Relaxed structures: In0.375Ga0.625As0.0625Sb0.9375/AlSb on In0.125Al0.875Sb(001)

Each layer is strained to the substrate's lattice, and an alloy is one quasirandom cell.

A superlattice of the two layers (Al24As2Ga13In11Sb46), relaxed in r2SCAN:
96
Lattice="8.7823 0 0 0 8.7823 0 0 0 37.1672" pbc="T T T"
Ga 4.442 4.395 0.736
In 4.437 0.001 0.781
In 8.723 4.422 0.83
In 8.709 8.75 0.831
Sb 2.324 4.424 2.278
Sb 2.203 8.754 2.41
Sb 6.444 4.416 2.479
Sb 6.547 8.762 2.611
In 2.234 2.242 3.982
Ga 6.528 2.237 4.014
In 2.337 6.545 4.086
Ga 6.446 6.551 4.108
Sb 8.694 2.306 5.525
Sb 8.699 6.484 5.529
Sb 4.465 2.194 5.651
As 4.482 6.579 5.66
In 8.766 0.002 7.111
Ga 8.755 4.399 7.117
Ga 4.428 4.483 7.057
Ga 4.435 8.681 7.062
Sb 2.213 4.411 8.562
Sb 6.576 4.409 8.611
Sb 2.319 8.764 8.664
Sb 6.484 8.767 8.712
Ga 2.252 2.232 10.119
Ga 6.543 2.231 10.13
Ga 2.236 6.552 10.148
Ga 6.558 6.553 10.154
Sb 8.777 2.196 11.573
Sb 8.775 6.585 11.576
Sb 4.408 2.304 11.69
Sb 4.41 6.482 11.694
In 4.426 0.004 13.274
Ga 4.434 4.392 13.308
In 8.738 4.404 13.299
In 8.723 8.768 13.299
Sb 2.293 4.415 14.821
Sb 2.199 8.76 14.905
Sb 6.487 4.406 14.992
Sb 6.555 8.768 15.074
In 2.21 2.221 16.509
Ga 6.554 2.216 16.512
In 2.309 6.563 16.596
Ga 6.473 6.568 16.588
Sb 4.477 2.198 18.131
Sb 8.684 2.216 18.085
As 4.494 6.581 18.125
Sb 8.688 6.564 18.079
Al 4.436 4.502 19.523
Al 4.435 8.667 19.515
Al 8.743 4.396 19.61
Al 8.743 8.775 19.565
Sb 2.22 4.412 21.038
Sb 2.212 8.758 21.021
Sb 6.564 4.411 21.129
Sb 6.574 8.759 21.11
Al 2.22 2.19 22.544
Al 6.562 2.19 22.607
Al 2.194 6.59 22.589
Al 6.587 6.59 22.652
Sb 0.015 2.193 24.081
Sb 4.375 2.192 24.128
Sb 0.015 6.587 24.136
Sb 4.375 6.588 24.139
Al 0.007 0.012 25.635
Al 0.007 4.377 25.635
Al 4.382 0.001 25.654
Al 4.382 4.388 25.653
Sb 2.189 0.003 27.171
Sb 6.591 0.003 27.16
Sb 2.188 4.386 27.175
Sb 6.592 4.386 27.163
Al 2.19 2.192 28.694
Al 6.59 2.192 28.693
Al 2.189 6.589 28.689
Al 6.591 6.589 28.688
Sb 0.002 2.185 30.222
Sb 4.387 2.193 30.206
Sb 0.002 6.596 30.221
Sb 4.387 6.588 30.207
Al 4.382 0.003 31.733
Al 0.007 4.39 31.726
Al 4.381 4.387 31.726
Al 0.007 0.001 31.767
Sb 6.587 4.386 33.225
Sb 2.212 0.005 33.298
Sb 6.569 0.006 33.259
Sb 2.193 4.386 33.265
Al 6.57 6.572 34.748
Al 2.199 2.211 34.826
Al 6.584 2.211 34.771
Al 2.212 6.572 34.806
Sb 8.754 6.586 36.244
Sb 8.755 2.195 36.304
Sb 4.419 2.276 36.321
Sb 4.421 6.511 36.314
